Relaxed point defects in TeCa3SeS (P63mc)

Each is one defect in a periodic cell, named by the atoms that it adds and removes. Nearby atoms may have rearranged, and its site needn't be the most stable one. Unless it was free, the lattice is the bulk crystal's, which may come from another functional.

Te in place of one Ca atom (Ca41S14Se14Te15, charge -3, atomic moments summing to 0.6 μB), relaxed in r2SCAN+rVV10:
84
Lattice="8.418 7.2902 0 10.5225 -3.6451 0 4.209 0 -20.9173" pbc="T T T"
Te 14.731 -3.614 -20.868
Te 12.6 0.015 -20.854
Te 16.8 0.036 -20.859
Te 10.557 3.679 -20.857
Te 18.962 3.705 -20.882
Te 8.413 -0.098 -20.634
Ca 8.417 2.457 -19.057
Ca 14.747 -1.176 -18.964
Ca 16.827 2.442 -18.986
Ca 21.05 2.426 -18.974
Ca 12.626 2.472 -18.978
Ca 10.534 -1.229 -18.895
Ca 14.707 6.064 -18.904
Se 12.644 -2.433 -17.212
Se 6.306 1.233 -17.215
Se 10.531 1.232 -17.216
Se 14.721 1.236 -17.216
Se 18.938 1.223 -17.232
Se 16.832 4.831 -17.175
Se 12.624 4.865 -17.193
Ca 4.217 0.009 -15.564
Ca 8.417 0.008 -15.586
Ca 12.623 0.011 -15.573
Ca 16.836 0.007 -15.582
Ca 10.512 3.644 -15.577
Ca 14.729 3.64 -15.553
Ca 18.944 3.634 -15.565
S 6.315 -1.214 -13.965
S 10.523 -1.218 -13.973
S 14.729 -1.211 -13.969
S 8.416 2.431 -13.976
S 12.622 2.43 -13.963
S 16.836 2.419 -13.962
S 10.523 6.07 -13.967
Ca 12.628 -2.439 -12.413
Ca 6.316 1.214 -12.414
Ca 10.52 1.211 -12.415
Ca 14.728 1.211 -12.411
Ca 8.413 4.848 -12.411
Ca 12.625 4.856 -12.409
Ca 16.837 4.855 -12.413
Te 4.224 -0.012 -10.469
Te 8.422 -0.003 -10.477
Te 12.618 -0.017 -10.481
Te 16.822 -0.004 -10.47
Te 10.52 3.638 -10.473
Te 14.725 3.638 -10.474
Te 18.942 3.623 -10.479
Ca 12.651 -2.469 -8.49
Ca 6.34 1.236 -8.469
Ca 10.536 1.209 -8.462
Ca 14.678 1.197 -8.474
Ca 8.402 4.834 -8.464
Ca 12.622 4.839 -8.463
Ca 16.836 4.84 -8.501
Se 10.587 -1.275 -6.937
Se 6.326 -1.178 -6.886
Se 4.216 2.415 -6.875
Se 16.751 2.374 -6.899
Se 8.439 2.429 -6.842
Se 12.611 2.417 -6.817
Se 10.509 6.047 -6.84
Ca 8.669 -0.106 -5.194
Ca 18.728 3.507 -5.189
Ca 4.198 0.043 -5.072
Ca 10.51 3.638 -5.065
Ca 14.703 3.782 -5.14
Ca 12.823 -0.104 -4.851
Ca 6.169 3.516 -4.862
S 12.033 -2.546 -3.704
S 6.919 1.07 -3.696
S 14.74 1.601 -3.618
S 8.343 -2.416 -3.526
S 10.651 1.238 -3.517
S 8.39 4.831 -3.518
S 12.582 4.918 -3.536
Te 4.23 1.898 -2.743
Ca 6.198 -0.997 -1.985
Ca 16.805 2.443 -1.955
Ca 10.616 6.317 -1.967
Ca 10.465 -1.188 -1.948
Ca 12.696 2.448 -1.943
Ca 8.466 2.453 -1.935
Te 10.54 3.711 0.002

Ca in place of one S atom (Ca43S13Se14Te14, charge +2), loosely relaxed in r2SCAN+rVV10:
84
Lattice="8.418 7.2902 0 10.5225 -3.6451 0 4.209 0 -20.9173" pbc="T T T"
Ca 10.538 -1.217 -19.024
Ca 14.733 -1.215 -18.995
Ca 8.411 2.426 -19.011
Ca 12.637 2.431 -19.012
Ca 16.826 2.421 -19.028
Ca 21.045 2.44 -19.013
Ca 14.726 6.089 -19.025
Se 16.836 4.86 -17.351
Se 12.643 -2.418 -17.269
Se 6.297 1.222 -17.269
Se 10.539 1.205 -17.312
Se 14.735 1.196 -17.271
Se 18.921 1.209 -17.31
Se 12.629 4.88 -17.308
Ca 8.428 -0.021 -15.711
Ca 10.522 3.645 -15.695
Ca 14.748 3.664 -15.711
Ca 18.917 3.652 -15.711
Ca 4.208 -0.012 -15.621
Ca 12.612 0.011 -15.62
Ca 16.85 0.006 -15.619
S 8.481 2.411 -14.055
S 12.617 2.501 -14.058
S 10.469 6.03 -14.06
S 10.45 -1.206 -14.034
S 16.884 2.48 -14.035
S 14.757 6.011 -14.036
Ca 12.151 -2.701 -12.501
Ca 6.786 0.934 -12.493
Ca 10.576 1.259 -12.501
Ca 14.736 1.764 -12.487
Ca 8.43 4.797 -12.499
Ca 12.567 4.885 -12.497
Ca 16.831 4.856 -12.444
Ca 14.732 -1.213 -12.016
Te 4.198 -0.032 -10.523
Te 12.606 0.035 -10.525
Te 10.515 3.649 -10.478
Te 6.358 3.653 -10.526
Te 8.563 -0.048 -10.382
Te 18.834 3.561 -10.383
Te 14.7 3.787 -10.391
Ca 12.599 -2.434 -8.471
Ca 6.339 1.194 -8.47
Ca 14.743 1.252 -8.472
Ca 10.55 1.26 -8.426
Ca 8.439 4.826 -8.426
Ca 12.585 4.861 -8.428
Ca 16.83 4.858 -8.381
Se 4.211 2.435 -6.882
Se 6.294 -1.2 -6.816
Se 10.541 -1.202 -6.821
Se 8.415 2.416 -6.821
Se 12.646 2.435 -6.817
Se 16.836 2.408 -6.814
Se 10.513 6.088 -6.82
Ca 4.207 0.016 -5.104
Ca 8.42 0 -5.09
Ca 12.639 -0.004 -5.102
Ca 6.305 3.637 -5.101
Ca 10.522 3.647 -5.085
Ca 14.736 3.648 -5.091
Ca 18.94 3.651 -5.091
S 8.417 -2.43 -3.56
S 12.633 -2.428 -3.559
S 6.311 1.217 -3.559
S 10.526 1.219 -3.563
S 14.732 1.213 -3.56
S 8.418 4.862 -3.561
S 12.627 4.864 -3.564
Ca 6.312 -1.214 -1.986
Ca 10.524 -1.21 -1.995
Ca 4.213 2.433 -1.979
Ca 8.416 2.434 -1.985
Ca 12.625 2.432 -1.986
Ca 16.838 2.427 -1.983
Ca 10.526 6.077 -1.986
Te 10.524 -3.633 -0.036
Te 4.212 0.002 -0.029
Te 8.428 -0.001 -0.032
Te 12.619 -0.008 -0.033
Te 6.315 3.646 -0.02
Te 10.517 3.65 -0.034
Te 14.731 3.644 -0.034

Ca in place of one S atom (Ca43S13Se14Te14, charge +4), relaxed in r2SCAN+rVV10:
84
Lattice="8.418 7.2902 0 10.5225 -3.6451 0 4.209 0 -20.9173" pbc="T T T"
Ca 10.529 -1.223 -19.035
Ca 14.733 -1.211 -18.998
Ca 8.394 2.44 -19.045
Ca 12.635 2.403 -19.047
Ca 16.826 2.43 -19.036
Ca 21.069 2.448 -19.047
Ca 14.737 6.085 -19.035
Se 10.477 1.237 -17.355
Se 18.985 1.251 -17.354
Se 12.641 4.807 -17.353
Se 16.838 4.86 -17.339
Se 12.672 -2.404 -17.232
Se 6.276 1.24 -17.231
Se 14.737 1.172 -17.229
Ca 4.215 -0.181 -15.74
Ca 8.409 -0.022 -15.696
Ca 12.468 0.09 -15.74
Ca 16.996 0.098 -15.738
Ca 10.525 3.647 -15.692
Ca 14.761 3.647 -15.691
Ca 18.93 3.671 -15.695
S 8.433 2.422 -14.056
S 12.633 2.445 -14.055
S 10.51 6.072 -14.057
S 10.501 -1.2 -14.023
S 16.866 2.445 -14.023
S 14.734 6.052 -14.025
Ca 10.558 1.27 -12.492
Ca 8.45 4.811 -12.493
Ca 12.567 4.858 -12.495
Ca 12.082 -2.743 -12.394
Ca 6.857 0.903 -12.393
Ca 14.743 1.835 -12.393
Ca 16.833 4.861 -12.434
Ca 14.73 -1.218 -11.961
Te 4.193 -0.035 -10.556
Te 12.616 0.033 -10.563
Te 6.353 3.646 -10.566
Te 10.514 3.649 -10.48
Te 14.697 3.849 -10.35
Te 8.6 -0.08 -10.349
Te 18.778 3.534 -10.343
Ca 12.577 -2.44 -8.436
Ca 6.351 1.183 -8.436
Ca 10.546 1.266 -8.4
Ca 14.744 1.264 -8.437
Ca 8.445 4.818 -8.4
Ca 12.566 4.857 -8.396
Ca 16.831 4.861 -8.332
Se 4.208 2.431 -6.902
Se 6.282 -1.205 -6.815
Se 10.542 -1.195 -6.814
Se 8.412 2.417 -6.816
Se 12.643 2.434 -6.816
Se 16.838 2.402 -6.812
Se 10.508 6.089 -6.816
Ca 4.205 0.018 -5.107
Ca 8.414 -0.002 -5.093
Ca 12.639 -0.006 -5.109
Ca 6.297 3.636 -5.107
Ca 10.522 3.645 -5.082
Ca 14.735 3.644 -5.09
Ca 18.939 3.651 -5.092
S 8.418 -2.429 -3.56
S 12.633 -2.426 -3.556
S 6.308 1.22 -3.555
S 10.524 1.215 -3.563
S 14.727 1.211 -3.555
S 8.415 4.859 -3.562
S 12.626 4.864 -3.562
Ca 6.311 -1.217 -2.016
Ca 10.524 -1.212 -2.017
Ca 4.209 2.434 -2.004
Ca 8.419 2.429 -2.012
Ca 12.621 2.433 -2.013
Ca 16.84 2.427 -2.014
Ca 10.524 6.072 -2.014
Te 10.536 -3.624 -0.034
Te 4.214 0.006 -0.032
Te 8.427 -0.008 -0.037
Te 12.619 0.008 -0.035
Te 14.737 3.647 -0.036
Te 6.32 3.653 -0.034
Te 10.522 3.65 -0.031

Ca in place of one S atom (Ca43S13Se14Te14, charge +3, atomic moments summing to 0.2 μB), loosely relaxed in r2SCAN+rVV10:
84
Lattice="8.418 7.2902 0 10.5225 -3.6451 0 4.209 0 -20.9173" pbc="T T T"
Ca 10.533 -1.221 -19.045
Ca 14.733 -1.214 -19.007
Ca 8.403 2.435 -19.046
Ca 12.636 2.415 -19.047
Ca 16.827 2.427 -19.047
Ca 21.058 2.446 -19.047
Ca 14.733 6.089 -19.045
Se 10.503 1.222 -17.336
Se 18.956 1.232 -17.335
Se 12.635 4.84 -17.333
Se 16.836 4.861 -17.345
Se 12.659 -2.409 -17.246
Se 6.282 1.233 -17.245
Se 14.735 1.18 -17.246
Ca 4.211 -0.111 -15.701
Ca 8.413 -0.021 -15.715
Ca 12.528 0.058 -15.701
Ca 16.934 0.06 -15.701
Ca 10.523 3.646 -15.706
Ca 14.756 3.652 -15.713
Ca 18.925 3.664 -15.716
S 8.448 2.42 -14.06
S 12.624 2.463 -14.06
S 10.496 6.056 -14.062
S 10.479 -1.2 -14.033
S 16.874 2.458 -14.033
S 14.741 6.034 -14.034
Ca 10.556 1.269 -12.499
Ca 8.446 4.809 -12.499
Ca 12.568 4.862 -12.5
Ca 12.129 -2.712 -12.45
Ca 6.811 0.924 -12.445
Ca 14.74 1.787 -12.444
Ca 16.832 4.859 -12.442
Ca 14.733 -1.216 -11.897
Te 4.197 -0.056 -10.527
Te 12.589 0.048 -10.535
Te 10.516 3.649 -10.483
Te 6.375 3.66 -10.538
Te 8.57 -0.061 -10.373
Te 18.817 3.553 -10.372
Te 14.699 3.807 -10.379
Ca 12.584 -2.439 -8.439
Ca 6.349 1.188 -8.439
Ca 10.536 1.268 -8.404
Ca 14.745 1.261 -8.441
Ca 8.451 4.829 -8.404
Ca 12.577 4.847 -8.402
Ca 16.832 4.861 -8.353
Se 4.211 2.433 -6.893
Se 6.288 -1.204 -6.812
Se 10.541 -1.196 -6.815
Se 8.411 2.421 -6.813
Se 12.644 2.43 -6.812
Se 16.839 2.406 -6.811
Se 10.515 6.089 -6.813
Ca 4.206 0.018 -5.094
Ca 8.417 -0.001 -5.08
Ca 12.64 -0.006 -5.095
Ca 6.301 3.638 -5.093
Ca 10.523 3.646 -5.073
Ca 14.736 3.646 -5.079
Ca 18.94 3.652 -5.081
S 8.417 -2.429 -3.56
S 12.633 -2.426 -3.56
S 6.309 1.217 -3.559
S 10.527 1.217 -3.564
S 14.73 1.212 -3.559
S 8.418 4.86 -3.562
S 12.627 4.864 -3.564
Ca 6.31 -1.214 -1.995
Ca 10.525 -1.21 -2.001
Ca 4.21 2.435 -1.988
Ca 8.416 2.429 -1.995
Ca 12.626 2.432 -1.995
Ca 16.84 2.428 -1.994
Ca 10.527 6.078 -1.996
Te 10.532 -3.631 -0.039
Te 4.212 0.003 -0.033
Te 8.428 -0.012 -0.038
Te 12.615 -0.003 -0.037
Te 6.316 3.648 -0.032
Te 10.519 3.648 -0.039
Te 14.733 3.644 -0.038

Ca in place of one S atom (Ca43S13Se14Te14, charge +1, atomic moments summing to 0.3 μB), loosely relaxed in r2SCAN+rVV10:
84
Lattice="8.418 7.2902 0 10.5225 -3.6451 0 4.209 0 -20.9173" pbc="T T T"
Ca 10.541 -1.211 -19.015
Ca 14.737 -1.21 -18.979
Ca 8.405 2.427 -18.984
Ca 12.641 2.427 -18.989
Ca 16.828 2.407 -19
Ca 21.042 2.435 -18.993
Ca 14.716 6.098 -19.003
Se 16.837 4.864 -17.367
Se 12.635 -2.42 -17.289
Se 6.289 1.225 -17.256
Se 10.544 1.202 -17.324
Se 14.736 1.201 -17.263
Se 18.927 1.205 -17.313
Se 12.627 4.883 -17.312
Ca 8.438 -0.019 -15.702
Ca 10.532 3.638 -15.682
Ca 18.92 3.648 -15.7
Ca 14.748 3.683 -15.697
Ca 4.167 -0.001 -15.575
Ca 12.618 -0.012 -15.587
Ca 16.853 0.014 -15.54
S 8.553 2.389 -14.076
S 12.638 2.496 -14.052
S 16.894 2.558 -14.052
S 10.426 5.982 -14.061
S 10.436 -1.212 -14.039
S 14.752 6.041 -14.034
Ca 12.152 -2.726 -12.5
Ca 6.796 1.007 -12.518
Ca 10.591 1.243 -12.495
Ca 14.8 1.735 -12.517
Ca 8.366 4.774 -12.501
Ca 12.57 4.89 -12.498
Ca 16.827 4.885 -12.438
Ca 14.741 -1.216 -12.108
Te 4.207 -0.026 -10.525
Te 12.617 0.02 -10.528
Te 6.338 3.646 -10.473
Te 10.511 3.651 -10.48
Te 8.544 -0.035 -10.392
Te 18.819 3.556 -10.385
Te 14.703 3.771 -10.4
Ca 12.602 -2.437 -8.51
Ca 6.332 1.2 -8.493
Ca 10.549 1.249 -8.457
Ca 14.743 1.24 -8.496
Ca 12.587 4.865 -8.459
Ca 8.431 4.828 -8.449
Ca 16.832 4.863 -8.422
Se 4.204 2.428 -6.864
Se 6.299 -1.206 -6.821
Se 10.538 -1.208 -6.822
Se 8.419 2.418 -6.818
Se 12.641 2.436 -6.823
Se 16.833 2.42 -6.814
Se 10.516 6.086 -6.822
Ca 4.207 0.011 -5.115
Ca 8.42 0.001 -5.106
Ca 12.636 -0.002 -5.116
Ca 6.306 3.641 -5.114
Ca 10.525 3.647 -5.099
Ca 14.734 3.646 -5.103
Ca 18.943 3.648 -5.107
S 8.419 -2.428 -3.557
S 12.632 -2.426 -3.556
S 6.311 1.218 -3.556
S 10.525 1.216 -3.556
S 14.73 1.211 -3.555
S 8.418 4.861 -3.556
S 12.627 4.862 -3.554
Ca 6.315 -1.212 -1.977
Ca 10.527 -1.212 -1.979
Ca 4.214 2.434 -1.971
Ca 8.415 2.435 -1.978
Ca 12.626 2.428 -1.977
Ca 16.836 2.425 -1.977
Ca 10.523 6.08 -1.977
Te 10.514 -3.639 -0.029
Te 4.209 0.004 -0.025
Te 8.428 0.007 -0.031
Te 12.63 -0.007 -0.028
Te 6.314 3.642 -0.012
Te 10.521 3.65 -0.027
Te 14.729 3.64 -0.028

Ca in place of one Se atom (Ca43S14Se13Te14, charge +2), loosely relaxed in r2SCAN+rVV10:
84
Lattice="8.418 7.2902 0 10.5225 -3.6451 0 4.209 0 -20.9173" pbc="T T T"
Te 4.212 -0.001 -20.907
Te 8.418 0.007 -20.898
Te 12.626 0 -20.901
Te 16.843 -0.003 -20.903
Te 10.518 3.646 -20.9
Te 14.732 3.649 -20.908
Te 18.939 3.649 -20.901
Ca 14.733 -1.213 -18.955
Ca 12.629 2.436 -18.953
Ca 16.836 2.431 -18.953
Ca 21.047 2.434 -18.95
Ca 14.731 6.076 -18.951
Ca 10.524 -1.211 -18.948
Ca 8.42 2.433 -18.946
Se 12.63 -2.424 -17.263
Se 6.31 1.217 -17.264
Se 10.53 1.218 -17.255
Se 14.735 1.216 -17.263
Se 18.94 1.216 -17.256
Se 12.626 4.867 -17.255
Se 16.838 4.863 -17.251
Ca 4.206 0.02 -15.6
Ca 8.418 0.015 -15.608
Ca 12.644 0.001 -15.601
Ca 16.831 -0.011 -15.601
Ca 10.523 3.648 -15.612
Ca 14.727 3.645 -15.606
Ca 18.95 3.645 -15.606
S 6.288 -1.184 -13.992
S 10.559 -1.201 -13.995
S 8.422 2.413 -13.97
S 12.649 2.443 -13.976
S 16.828 2.395 -13.995
S 10.508 6.089 -13.973
S 14.733 -1.21 -13.924
Ca 16.836 4.861 -12.58
Ca 10.587 1.25 -12.49
Ca 8.417 4.8 -12.489
Ca 12.573 4.894 -12.492
Ca 12.605 -2.428 -12.443
Ca 6.331 1.202 -12.444
Ca 14.743 1.24 -12.443
Te 8.602 -0.067 -10.567
Te 18.797 3.533 -10.571
Te 14.696 3.835 -10.569
Te 10.52 3.651 -10.448
Te 4.2 0.03 -10.33
Te 12.672 -0.002 -10.33
Te 6.291 3.615 -10.331
Ca 12.126 -2.723 -8.512
Ca 14.734 -1.211 -8.509
Ca 6.818 0.922 -8.517
Ca 14.73 1.801 -8.52
Ca 16.835 4.854 -8.5
Ca 10.592 1.252 -8.437
Ca 8.416 4.786 -8.439
Ca 12.566 4.898 -8.435
Se 6.33 -1.261 -6.791
Se 10.478 -1.205 -6.788
Se 8.455 2.414 -6.762
Se 12.622 2.476 -6.758
Se 16.876 2.458 -6.79
Se 10.482 6.052 -6.758
Ca 4.21 0.013 -5.078
Ca 12.638 -0.005 -5.077
Ca 6.304 3.641 -5.077
Ca 8.413 -0.012 -5.015
Ca 10.521 3.647 -5.016
Ca 14.746 3.647 -5.019
Ca 18.93 3.655 -5.013
S 8.416 -2.43 -3.497
S 12.64 -2.42 -3.546
S 6.299 1.221 -3.545
S 10.54 1.203 -3.528
S 14.734 1.202 -3.543
S 8.396 4.851 -3.524
S 12.631 4.881 -3.529
Ca 6.307 -1.207 -1.917
Ca 10.53 -1.211 -1.917
Ca 4.21 2.432 -1.935
Ca 8.415 2.428 -1.922
Ca 12.631 2.432 -1.923
Ca 16.831 2.424 -1.915
Ca 10.524 6.08 -1.925

Ca in place of one Se atom (Ca43S14Se13Te14, charge +4), loosely relaxed in r2SCAN+rVV10:
84
Lattice="8.418 7.2902 0 10.5225 -3.6451 0 4.209 0 -20.9173" pbc="T T T"
Te 4.218 0.002 -20.888
Te 8.433 0.008 -20.895
Te 12.622 0.005 -20.886
Te 16.841 -0.013 -20.9
Te 14.731 3.647 -20.879
Te 18.94 3.641 -20.885
Te 10.512 3.653 -20.898
Ca 10.524 -1.214 -18.923
Ca 14.732 -1.213 -18.933
Ca 8.418 2.432 -18.936
Ca 12.621 2.438 -18.926
Ca 16.835 2.422 -18.925
Ca 21.048 2.432 -18.928
Ca 14.737 6.081 -18.923
Se 12.632 -2.427 -17.259
Se 6.311 1.223 -17.259
Se 10.525 1.218 -17.255
Se 14.728 1.211 -17.259
Se 18.939 1.211 -17.256
Se 12.624 4.869 -17.253
Se 16.837 4.861 -17.248
Ca 4.209 0.02 -15.618
Ca 8.418 0.01 -15.634
Ca 12.639 -0.004 -15.619
Ca 16.824 -0.006 -15.618
Ca 10.52 3.647 -15.644
Ca 14.725 3.644 -15.637
Ca 18.944 3.644 -15.636
S 6.279 -1.189 -13.998
S 10.56 -1.199 -14
S 8.41 2.412 -13.983
S 12.65 2.438 -13.985
S 16.827 2.391 -14.001
S 10.504 6.094 -13.989
S 14.731 -1.213 -13.907
Ca 10.562 1.27 -12.555
Ca 8.44 4.806 -12.554
Ca 12.558 4.873 -12.556
Ca 16.831 4.86 -12.642
Ca 12.584 -2.438 -12.505
Ca 6.343 1.185 -12.507
Ca 14.746 1.258 -12.507
Te 8.644 -0.098 -10.6
Te 18.747 3.509 -10.602
Te 14.693 3.886 -10.596
Te 10.515 3.651 -10.442
Te 4.196 0.01 -10.338
Te 12.646 0.018 -10.341
Te 6.326 3.619 -10.334
Ca 14.729 -1.22 -8.808
Ca 12.065 -2.755 -8.61
Ca 6.878 0.901 -8.607
Ca 14.744 1.847 -8.611
Ca 16.835 4.863 -8.493
Ca 10.57 1.267 -8.435
Ca 8.44 4.802 -8.434
Ca 12.567 4.872 -8.434
Se 6.289 -1.195 -6.791
Se 10.55 -1.196 -6.789
Se 8.385 2.425 -6.753
Se 12.661 2.4 -6.758
Se 16.843 2.403 -6.79
Se 10.539 6.119 -6.753
Ca 8.391 -0.01 -4.998
Ca 10.527 3.646 -4.992
Ca 14.759 3.63 -5.001
Ca 18.946 3.679 -4.996
Ca 4.216 -0.179 -4.893
Ca 12.471 0.09 -4.894
Ca 6.471 3.74 -4.897
S 12.675 -2.398 -3.589
S 6.268 1.24 -3.588
S 14.74 1.164 -3.592
S 8.42 -2.428 -3.508
S 10.468 1.239 -3.476
S 12.64 4.799 -3.477
S 8.469 4.899 -3.477
Ca 6.33 -1.222 -1.861
Ca 10.509 -1.221 -1.859
Ca 4.212 2.432 -1.909
Ca 16.837 2.45 -1.86
Ca 8.409 2.438 -1.849
Ca 12.629 2.42 -1.849
Ca 10.536 6.084 -1.849

Ca in place of one Se atom (Ca43S14Se13Te14, charge +3, atomic moments summing to 0.2 μB), loosely relaxed in r2SCAN+rVV10:
84
Lattice="8.418 7.2902 0 10.5225 -3.6451 0 4.209 0 -20.9173" pbc="T T T"
Te 4.215 0.001 -20.899
Te 8.423 0.004 -20.896
Te 12.623 0.001 -20.895
Te 16.841 -0.003 -20.903
Te 10.517 3.647 -20.898
Te 14.731 3.648 -20.896
Te 18.936 3.647 -20.894
Ca 10.523 -1.212 -18.933
Ca 14.735 -1.213 -18.941
Ca 8.417 2.432 -18.941
Ca 12.625 2.435 -18.939
Ca 16.835 2.425 -18.936
Ca 21.047 2.432 -18.939
Ca 14.735 6.081 -18.935
Se 12.632 -2.428 -17.259
Se 6.313 1.221 -17.256
Se 10.526 1.219 -17.252
Se 14.73 1.214 -17.259
Se 18.941 1.212 -17.254
Se 12.625 4.867 -17.253
Se 16.837 4.862 -17.253
Ca 4.21 0.019 -15.606
Ca 8.418 0.006 -15.618
Ca 12.641 -0.003 -15.608
Ca 16.826 -0.004 -15.607
Ca 10.523 3.648 -15.624
Ca 14.732 3.646 -15.62
Ca 18.943 3.646 -15.621
S 6.285 -1.191 -13.992
S 10.558 -1.2 -13.993
S 8.412 2.415 -13.982
S 12.65 2.438 -13.982
S 16.83 2.396 -13.992
S 10.51 6.094 -13.983
S 14.734 -1.212 -13.917
Ca 16.835 4.861 -12.596
Ca 12.596 -2.434 -12.48
Ca 6.34 1.192 -12.481
Ca 14.746 1.25 -12.479
Ca 10.562 1.264 -12.521
Ca 8.438 4.812 -12.52
Ca 12.57 4.874 -12.521
Te 8.598 -0.071 -10.572
Te 18.794 3.536 -10.574
Te 14.7 3.836 -10.571
Te 4.202 0.007 -10.354
Te 12.639 0.017 -10.356
Te 6.333 3.63 -10.356
Te 10.517 3.652 -10.442
Ca 14.736 -1.212 -8.783
Ca 12.116 -2.727 -8.523
Ca 6.831 0.917 -8.527
Ca 14.735 1.806 -8.532
Ca 16.837 4.858 -8.497
Ca 10.57 1.26 -8.434
Ca 8.432 4.801 -8.432
Ca 12.568 4.879 -8.433
Se 6.314 -1.242 -6.782
Se 10.501 -1.198 -6.781
Se 16.864 2.438 -6.782
Se 8.428 2.423 -6.75
Se 12.631 2.443 -6.75
Se 10.508 6.073 -6.746
Ca 4.213 -0.073 -4.998
Ca 8.405 -0.012 -5
Ca 12.56 0.036 -4.997
Ca 10.523 3.645 -4.998
Ca 14.752 3.641 -5.001
Ca 6.379 3.686 -4.999
Ca 18.935 3.666 -4.998
S 12.656 -2.411 -3.565
S 6.284 1.231 -3.566
S 14.735 1.182 -3.566
S 8.418 -2.429 -3.497
S 10.515 1.215 -3.507
S 8.421 4.867 -3.506
S 12.632 4.853 -3.51
Ca 6.313 -1.211 -1.896
Ca 10.524 -1.214 -1.894
Ca 4.21 2.431 -1.921
Ca 8.411 2.431 -1.894
Ca 12.632 2.427 -1.895
Ca 16.832 2.433 -1.893
Ca 10.529 6.082 -1.895

Ca in place of one Se atom (Ca43S14Se13Te14, charge +1, atomic moments summing to 0.3 μB), relaxed in r2SCAN+rVV10:
84
Lattice="8.418 7.2902 0 10.5225 -3.6451 0 4.209 0 -20.9173" pbc="T T T"
Te 4.21 -0.002 -20.909
Te 8.411 0.005 -20.901
Te 12.627 0.009 -20.908
Te 16.848 0.006 -20.904
Te 10.524 3.639 -20.896
Te 14.734 3.646 -20.915
Te 18.941 3.647 -20.908
Ca 10.524 -1.209 -18.956
Ca 14.736 -1.211 -18.964
Ca 8.419 2.432 -18.954
Ca 12.632 2.435 -18.956
Ca 16.838 2.43 -18.953
Ca 21.047 2.431 -18.956
Ca 14.73 6.078 -18.953
Se 12.633 -2.426 -17.267
Se 6.311 1.222 -17.26
Se 10.528 1.221 -17.259
Se 14.732 1.212 -17.263
Se 18.942 1.213 -17.258
Se 12.625 4.865 -17.258
Se 16.837 4.864 -17.254
Ca 4.206 0.012 -15.584
Ca 8.421 0.012 -15.592
Ca 12.638 0.001 -15.585
Ca 16.83 -0.002 -15.583
Ca 10.524 3.648 -15.595
Ca 14.726 3.643 -15.594
Ca 18.949 3.644 -15.592
S 6.296 -1.195 -13.987
S 10.548 -1.206 -13.988
S 8.422 2.415 -13.979
S 12.643 2.44 -13.975
S 16.826 2.413 -13.992
S 10.507 6.082 -13.976
S 14.725 -1.216 -13.943
Ca 10.573 1.245 -12.455
Ca 8.406 4.802 -12.459
Ca 12.579 4.893 -12.456
Ca 16.833 4.865 -12.522
Ca 12.608 -2.435 -12.411
Ca 6.326 1.206 -12.421
Ca 14.743 1.23 -12.416
Te 18.81 3.544 -10.551
Te 8.561 -0.046 -10.547
Te 14.703 3.795 -10.545
Te 4.209 0.029 -10.363
Te 12.655 -0.008 -10.351
Te 6.283 3.612 -10.389
Te 10.514 3.656 -10.439
Ca 12.182 -2.736 -8.485
Ca 14.714 -1.223 -8.526
Ca 6.782 1 -8.463
Ca 14.797 1.739 -8.466
Ca 16.836 4.883 -8.506
Ca 10.589 1.238 -8.44
Ca 8.358 4.773 -8.429
Ca 12.576 4.917 -8.429
Se 6.341 -1.248 -6.784
Se 10.477 -1.211 -6.789
Se 12.637 2.481 -6.768
Se 16.898 2.546 -6.77
Se 10.427 5.983 -6.75
Se 8.53 2.394 -6.741
Ca 4.169 0.016 -5.157
Ca 6.302 3.65 -5.185
Ca 12.64 -0.013 -5.12
Ca 8.429 -0.013 -5.03
Ca 10.53 3.639 -5.024
Ca 14.748 3.661 -5.033
Ca 18.938 3.653 -5.026
S 6.284 1.224 -3.572
S 14.737 1.2 -3.55
S 8.419 -2.427 -3.477
S 12.642 -2.415 -3.536
S 10.54 1.203 -3.508
S 8.4 4.849 -3.518
S 12.634 4.883 -3.521
Ca 8.399 2.435 -1.951
Ca 6.299 -1.195 -1.938
Ca 10.539 -1.205 -1.93
Ca 4.217 2.434 -1.95
Ca 12.636 2.424 -1.946
Ca 16.837 2.408 -1.94
Ca 10.527 6.082 -1.946
